Relaxed structures: C2/c SnNb2O6(100) on Pnma Sr2Sn(100)

2 cells of SnNb2O6(100) on 1 of Sr2Sn(100), with [001] along [010]; the film is strained by +3.3% and −3.6% in the plane and −0.1% along its normal. The learned potential PET-MAD placed the film on the substrate, for up to three pairs of terminations. DFT then relaxed up to 6 Å on each side of the interface, with the rest of the substrate held and the rest of the film rigid, and the same atoms of each slab alone.

The interface (24 Nb, 72 O, 24 Sn and 24 Sr atoms), relaxed in r2SCAN+rVV10:
144
Lattice="5.3505 0 0 0 10.0776 0 0 0 64" pbc="T T F"
Sr 1.34 8.2 7.161
Sr 1.336 4.123 7.643
Sn 4.017 6.237 8.429
Sn 1.341 1.127 8.879
Sr 4.016 9.497 9.597
Sr 4.018 3.242 10.569
Sr 1.345 6.861 11.024
Sr 1.338 0.743 12.188
Sn 1.338 3.962 12.986
Sn 4.013 9 12.966
Sr 4.013 5.782 13.764
Sr 4.013 1.824 14.894
Sr 1.338 8.253 15.252
Sr 1.338 4.296 16.382
Sn 1.338 1.077 17.18
Sn 4.013 6.116 17.16
Sr 4.013 9.335 17.958
Sr 4.013 3.214 19.088
Sr 1.338 6.863 19.446
Sr 1.338 0.743 20.576
Sn 1.338 3.962 21.374
Sn 4.013 9 21.354
Sr 4.013 5.782 22.152
Sr 4.013 1.824 23.282
Sr 1.338 8.253 23.64
Sr 1.338 4.296 24.77
Sn 4.013 6.116 25.548
Sn 1.338 1.077 25.568
Sr 4.009 9.356 26.21
Sr 4.082 3.383 27.634
Sr 1.359 6.863 27.757
Sr 1.339 0.704 29.032
Sn 3.984 8.668 29.454
Sn 1.466 4.213 29.648
Sn 1.4 7.612 31.214
Sn 1.569 2.484 31.819
Sr 4.17 5.14 32.149
Sr 4.079 0.018 32.42
O 3.396 2.823 33.058
O 3.532 7.805 33.087
O 0.863 9.013 33.067
O 0.706 3.806 33.2
O 5.274 1.132 34.349
O 2.706 5.557 34.262
O 5.31 6.128 34.301
O 2.671 0.603 34.371
Nb 3.863 2.272 34.808
Nb 1.202 4.647 34.797
Nb 3.857 7.258 34.778
Nb 1.2 9.626 34.755
O 2.088 3.03 35.618
O 4.75 3.772 35.634
O 2.095 8.035 35.585
O 4.768 8.802 35.574
O 1.043 0.533 36.712
O 3.73 1.238 36.702
O 1.053 5.577 36.695
O 3.715 6.25 36.703
Nb 1.93 2.084 37.523
Nb 4.609 4.728 37.545
Nb 1.947 7.135 37.533
Nb 4.623 9.779 37.537
O 0.532 3.181 37.983
O 3.21 3.626 37.986
O 0.532 8.22 37.983
O 3.21 8.665 37.986
O 5.027 0.465 39.196
O 2.364 1.302 39.188
O 5.027 5.503 39.196
O 2.364 6.341 39.188
Sn 4.163 2.039 40.423
Sn 1.542 4.771 40.43
Sn 4.163 7.078 40.423
Sn 1.542 9.81 40.43
O 3.336 0.467 41.662
O 0.67 1.303 41.657
O 3.336 5.506 41.662
O 0.67 6.342 41.657
O 2.499 3.179 42.858
O 5.175 3.632 42.866
O 2.499 8.217 42.858
O 5.175 8.671 42.866
Nb 1.09 2.093 43.309
Nb 3.771 4.73 43.328
Nb 1.09 7.132 43.309
Nb 3.771 9.769 43.328
O 1.972 0.539 44.153
O 4.649 1.229 44.15
O 1.972 5.578 44.153
O 4.649 6.268 44.15
O 0.915 3.061 45.227
O 3.586 3.748 45.225
O 0.915 8.1 45.227
O 3.586 8.787 45.225
Nb 4.472 2.2 46.072
Nb 1.79 4.601 46.054
Nb 4.472 7.238 46.072
Nb 1.79 9.64 46.054
O 0.387 0.661 46.514
O 3.066 1.107 46.517
O 0.387 5.7 46.514
O 3.066 6.146 46.517
O 4.883 2.984 47.727
O 2.219 3.821 47.719
O 4.883 8.023 47.727
O 2.219 8.86 47.719
Sn 1.397 2.251 48.962
Sn 4.018 4.559 48.954
Sn 1.397 7.29 48.962
Sn 4.018 9.597 48.954
O 3.191 2.987 50.193
O 0.526 3.823 50.188
O 3.191 8.025 50.193
O 0.526 8.861 50.188
O 2.355 0.659 51.389
O 5.031 1.112 51.397
O 2.355 5.698 51.389
O 5.031 6.151 51.397
Nb 0.946 4.612 51.841
Nb 0.946 9.651 51.841
Nb 3.626 2.211 51.859
Nb 3.626 7.249 51.859
O 1.853 3.094 52.724
O 4.529 3.736 52.676
O 1.853 8.132 52.724
O 4.529 8.774 52.676
O 3.426 1.223 53.742
O 3.426 6.261 53.742
O 0.782 0.521 53.777
O 0.782 5.56 53.777
Nb 1.646 2.089 54.649
Nb 4.379 4.797 54.593
Nb 1.646 7.128 54.649
Nb 4.379 9.836 54.593
O 3.006 3.602 55.137
O 3.006 8.64 55.137
O 0.191 3.144 55.154
O 0.191 8.183 55.154
O 4.732 0.588 56.17
O 4.732 5.627 56.17
O 2.164 1.453 56.265
O 2.164 6.492 56.265
Sn 3.98 2.419 56.898
Sn 3.98 7.457 56.898

The strained slab of C2/c SnNb2O6(100) alone (24 Nb, 72 O and 12 Sn atoms), relaxed in r2SCAN+rVV10:
108
Lattice="5.3505 0 0 0 10.0776 0 0 0 38.4" pbc="T T F"
Sn 1.508 1.886 6.99
Sn 1.509 6.926 6.99
O 3.333 2.854 7.641
O 3.333 7.894 7.641
O 0.768 3.712 7.731
O 0.767 8.752 7.73
O 5.342 1.164 8.721
O 5.342 6.203 8.721
O 2.519 0.698 8.759
O 2.519 5.737 8.758
Nb 3.877 2.21 9.238
Nb 3.878 7.248 9.238
Nb 1.149 4.54 9.307
Nb 1.149 9.578 9.307
O 2.09 3.064 10.143
O 4.737 3.783 10.113
O 2.09 8.103 10.143
O 4.737 8.822 10.114
O 1 0.554 11.209
O 3.678 1.204 11.159
O 1 5.593 11.209
O 3.678 6.243 11.159
Nb 1.911 2.086 12.033
Nb 4.58 4.736 12.045
Nb 1.911 7.125 12.033
Nb 4.58 9.775 12.045
O 0.506 3.179 12.489
O 3.184 3.625 12.492
O 0.506 8.218 12.489
O 3.184 8.664 12.492
O 5.001 0.463 13.702
O 2.338 1.3 13.694
O 5.001 5.502 13.702
O 2.338 6.339 13.694
Sn 4.137 2.038 14.929
Sn 1.515 4.769 14.936
Sn 4.137 7.077 14.929
Sn 1.515 9.808 14.936
O 3.309 0.466 16.168
O 0.644 1.302 16.163
O 3.309 5.505 16.168
O 0.644 6.341 16.163
O 2.473 3.177 17.364
O 5.149 3.631 17.372
O 2.473 8.216 17.364
O 5.149 8.669 17.372
Nb 1.064 2.092 17.816
Nb 3.744 4.729 17.834
Nb 1.064 7.13 17.816
Nb 3.744 9.767 17.834
O 1.946 0.538 18.659
O 4.623 1.228 18.656
O 1.946 5.577 18.659
O 4.623 6.267 18.656
O 0.889 3.06 19.733
O 3.56 3.747 19.732
O 0.889 8.099 19.733
O 3.56 8.786 19.732
Nb 4.446 2.198 20.578
Nb 1.764 4.6 20.56
Nb 4.446 7.237 20.578
Nb 1.764 9.638 20.56
O 0.361 0.66 21.02
O 3.039 1.106 21.023
O 0.361 5.699 21.02
O 3.039 6.144 21.023
O 4.856 2.983 22.233
O 2.193 3.82 22.225
O 4.856 8.021 22.233
O 2.193 8.859 22.225
Sn 1.371 2.25 23.468
Sn 3.992 4.557 23.46
Sn 1.371 7.289 23.468
Sn 3.992 9.596 23.46
O 3.165 2.985 24.699
O 0.5 3.821 24.695
O 3.165 8.024 24.699
O 0.5 8.86 24.695
O 2.328 0.658 25.895
O 5.005 1.111 25.903
O 2.328 5.697 25.895
O 5.005 6.15 25.903
Nb 0.92 4.611 26.347
Nb 0.92 9.65 26.347
Nb 3.6 2.209 26.365
Nb 3.6 7.248 26.365
O 1.827 3.092 27.23
O 4.503 3.734 27.182
O 1.827 8.131 27.23
O 4.503 8.773 27.182
O 3.4 1.221 28.249
O 3.4 6.26 28.249
O 0.756 0.52 28.283
O 0.756 5.559 28.283
Nb 4.353 4.796 29.099
Nb 4.353 9.835 29.099
Nb 1.619 2.088 29.155
Nb 1.619 7.127 29.155
O 2.98 3.6 29.643
O 2.98 8.639 29.643
O 0.165 3.143 29.66
O 0.165 8.182 29.66
O 4.706 0.587 30.676
O 4.706 5.626 30.676
O 2.138 1.451 30.771
O 2.138 6.49 30.771
Sn 3.953 2.417 31.404
Sn 3.953 7.456 31.404
